Relaxed structures from a DFT study of the gas-phase oxidative addition Rh(CH2CHCH2)(CO)2 + HI → RhH(CH2CHCH2)I(CO)2

They can include metastable forms and fragments. Learned potentials proposed many of the starting structures.

A free molecule (5 C, 6 H, 1 I, 2 O and 1 Rh atoms, singlet), relaxed in ωB97X-D3(BJ):
15
pbc="F F F"
Rh -0.048 0.55 0.249
C 1.188 -0.791 -0.957
H 1.767 -0.385 -1.791
H 1.751 -1.329 -0.191
C -0.18 -1.08 -1.172
H -0.637 -0.8 -2.127
C -1.019 -1.382 -0.075
H -0.638 -1.969 0.765
H -2.098 -1.421 -0.245
C -1.454 1.276 1.366
O -2.282 1.673 2.028
C 1.24 1.997 0.288
O 2.015 2.821 0.309
H -0.721 1.232 -0.977
I 1.116 -0.39 2.528
